Relaxed structures from a DFT study of NH3 adsorbed on a free monolayer of MoSe2

They can include metastable forms and reference structures, such as a clean host or a free molecule. Learned potentials proposed many of the starting structures, and made any amorphous part.

A slab (H3Mo16NSe32), relaxed in r2SCAN+rVV10 with the first atom held:
52
Lattice="13.2216 0 0 -6.6108 11.4502 0 0 0 20" pbc="T T F"
Se 1.653 0.954 5
Se 11.571 0.95 5.006
Se 4.96 0.952 4.999
Se 8.268 0.954 5
Se 0.001 3.815 5.005
Se 3.305 3.816 5
Se 6.615 3.816 5
Se 9.919 3.816 5.005
Se -1.651 6.676 5.005
Se 1.657 6.679 5.006
Se 4.96 6.681 5.004
Se 8.263 6.679 5.007
Se -3.303 9.537 5
Se 0.001 9.537 5
Se 3.31 9.538 5.004
Se 6.61 9.538 5.004
Mo 0.002 1.907 6.661
Mo 3.307 1.907 6.656
Mo 6.613 1.907 6.656
Mo 9.918 1.907 6.66
Mo -1.651 4.769 6.662
Mo 1.655 4.769 6.661
Mo 4.96 4.769 6.653
Mo 8.265 4.769 6.661
Mo -3.303 7.632 6.661
Mo 0.002 7.632 6.661
Mo 3.309 7.633 6.665
Mo 6.611 7.633 6.665
Mo -4.956 10.494 6.654
Mo -1.651 10.494 6.656
Mo 1.654 10.495 6.653
Mo 4.96 10.492 6.665
Se 1.656 0.951 8.313
Se 4.96 0.952 8.311
Se 8.264 0.951 8.313
Se 11.571 0.952 8.319
Se 0.003 3.814 8.317
Se 3.31 3.814 8.313
Se 6.61 3.814 8.313
Se 9.917 3.814 8.317
Se -1.651 6.678 8.317
Se 1.655 6.678 8.319
Se 4.96 6.67 8.316
Se 8.265 6.678 8.319
Se -3.304 9.542 8.313
Se 0.003 9.542 8.313
Se 3.3 9.544 8.316
Se 6.619 9.544 8.317
N 4.933 8.583 11.131
H 4.11 8.098 11.471
H 5.739 8.119 11.535
H 4.905 9.519 11.52

A slab (H3Mo16NSe32), relaxed in r2SCAN+rVV10 with the first atom held:
52
Lattice="13.2216 0 0 -6.6108 11.4502 0 0 0 20" pbc="T T F"
Se 1.653 0.954 5
Se 8.263 0.95 5.001
Se 4.956 0.952 5.002
Se 11.571 0.952 5.002
Se 0.003 3.811 5
Se 3.303 3.811 4.999
Se 6.611 3.81 4.996
Se 9.915 3.81 4.995
Se -1.651 6.678 4.995
Se 1.653 6.673 5.002
Se 4.956 6.677 4.996
Se 8.263 6.676 4.995
Se -3.303 9.539 4.995
Se 0.001 9.539 5.001
Se 3.305 9.539 5.001
Se 6.608 9.539 4.996
Mo -1.654 4.768 6.649
Mo 4.958 4.767 6.65
Mo -4.958 10.492 6.649
Mo 0.002 1.905 6.661
Mo 3.304 1.906 6.661
Mo 6.611 1.905 6.656
Mo 9.916 1.905 6.656
Mo 1.654 4.765 6.661
Mo 8.263 4.767 6.651
Mo -3.305 7.63 6.651
Mo 0 7.63 6.656
Mo 3.305 7.63 6.657
Mo 6.61 7.63 6.652
Mo -1.653 10.492 6.656
Mo 1.653 10.492 6.658
Mo 4.958 10.492 6.657
Se 1.653 0.943 8.313
Se 4.958 0.951 8.315
Se 8.263 0.951 8.313
Se 11.569 0.951 8.315
Se -0.007 3.818 8.31
Se 3.311 3.816 8.314
Se 6.61 3.815 8.309
Se 9.916 3.816 8.309
Se -1.655 6.674 8.309
Se 1.653 6.675 8.314
Se 4.959 6.674 8.309
Se 8.263 6.676 8.306
Se -3.308 9.538 8.309
Se -0.001 9.538 8.313
Se 3.306 9.538 8.313
Se 6.613 9.538 8.309
N 1.559 2.86 11.129
H 0.698 2.376 11.359
H 1.464 3.808 11.473
H 2.296 2.422 11.669

A slab (H3Mo16NSe32), relaxed in r2SCAN+rVV10 with the first atom held:
52
Lattice="13.2216 0 0 -6.6108 11.4502 0 0 0 20" pbc="T T F"
Se 1.653 0.954 5
Se 4.961 0.952 4.998
Se 8.268 0.954 5
Se 11.571 0.956 4.997
Se -0.001 3.813 4.997
Se 3.309 3.812 4.993
Se 6.613 3.812 4.994
Se 9.922 3.813 4.998
Se -1.65 6.675 5
Se 1.653 6.679 4.993
Se 4.961 6.678 4.993
Se 8.268 6.679 4.993
Se -3.302 9.541 4.998
Se 0.002 9.541 4.998
Se 3.305 9.541 4.993
Se 6.616 9.541 4.993
Mo 1.656 4.769 6.646
Mo 4.961 4.769 6.649
Mo 8.266 4.769 6.647
Mo 3.308 7.632 6.649
Mo 6.614 7.632 6.649
Mo 4.961 10.494 6.646
Mo 0.001 1.908 6.658
Mo 3.308 1.907 6.654
Mo 6.613 1.907 6.654
Mo 9.921 1.908 6.659
Mo -1.65 4.767 6.659
Mo -3.303 7.632 6.654
Mo 0.003 7.632 6.654
Mo -4.956 10.494 6.654
Mo -1.65 10.494 6.655
Mo 1.655 10.494 6.654
Se 11.571 0.944 8.309
Se 1.655 0.953 8.312
Se 4.961 0.953 8.311
Se 8.266 0.953 8.312
Se 0.009 3.819 8.31
Se 3.307 3.817 8.306
Se 6.614 3.817 8.307
Se 9.912 3.819 8.311
Se -1.65 6.677 8.312
Se 1.657 6.676 8.306
Se 4.961 6.678 8.304
Se 8.264 6.676 8.307
Se -3.304 9.54 8.311
Se 0.004 9.54 8.311
Se 3.311 9.54 8.306
Se 6.611 9.54 8.306
N -1.633 2.836 11.122
H -0.808 2.345 11.448
H 10.785 2.349 11.503
H -1.616 3.756 11.546

A slab (H3Mo16NSe32), relaxed in r2SCAN+rVV10 with the first atom held:
52
Lattice="13.2216 0 0 -6.6108 11.4502 0 0 0 20" pbc="T T F"
Se 1.653 0.954 5
Se 4.962 0.953 4.996
Se 8.266 0.953 4.995
Se 11.575 0.954 5
Se 0.003 3.816 5.002
Se 3.306 3.821 4.996
Se 6.614 3.819 4.995
Se 9.921 3.821 4.995
Se -1.649 6.682 5.001
Se 1.655 6.682 5.001
Se 4.959 6.682 4.996
Se 8.269 6.683 4.996
Se -3.305 9.545 5.003
Se 0.003 9.543 5.001
Se 3.311 9.545 5.003
Se 6.614 9.547 5
Mo 3.309 1.911 6.649
Mo 9.919 1.911 6.648
Mo 6.614 7.635 6.65
Mo 0.003 1.908 6.661
Mo 6.614 1.91 6.652
Mo -1.65 4.773 6.656
Mo 1.656 4.773 6.657
Mo 4.961 4.773 6.652
Mo 8.267 4.773 6.652
Mo -3.302 7.635 6.657
Mo 0.003 7.636 6.658
Mo 3.308 7.636 6.657
Mo -4.957 10.499 6.661
Mo -1.65 10.498 6.657
Mo 1.656 10.498 6.656
Mo 4.963 10.499 6.661
Se 1.662 0.96 8.313
Se 4.961 0.959 8.309
Se 8.267 0.959 8.309
Se 11.565 0.96 8.312
Se 0.003 3.818 8.315
Se 3.31 3.817 8.309
Se 6.614 3.819 8.307
Se 9.918 3.817 8.309
Se -1.65 6.681 8.313
Se 1.656 6.681 8.313
Se 4.963 6.681 8.309
Se 8.264 6.681 8.309
Se -3.303 9.544 8.315
Se 0.003 9.545 8.313
Se 3.309 9.544 8.315
Se 6.614 9.537 8.313
N -0.016 0.029 11.126
H -0.001 0.983 11.469
H -5.813 11.014 11.511
H 5.779 11.033 11.529
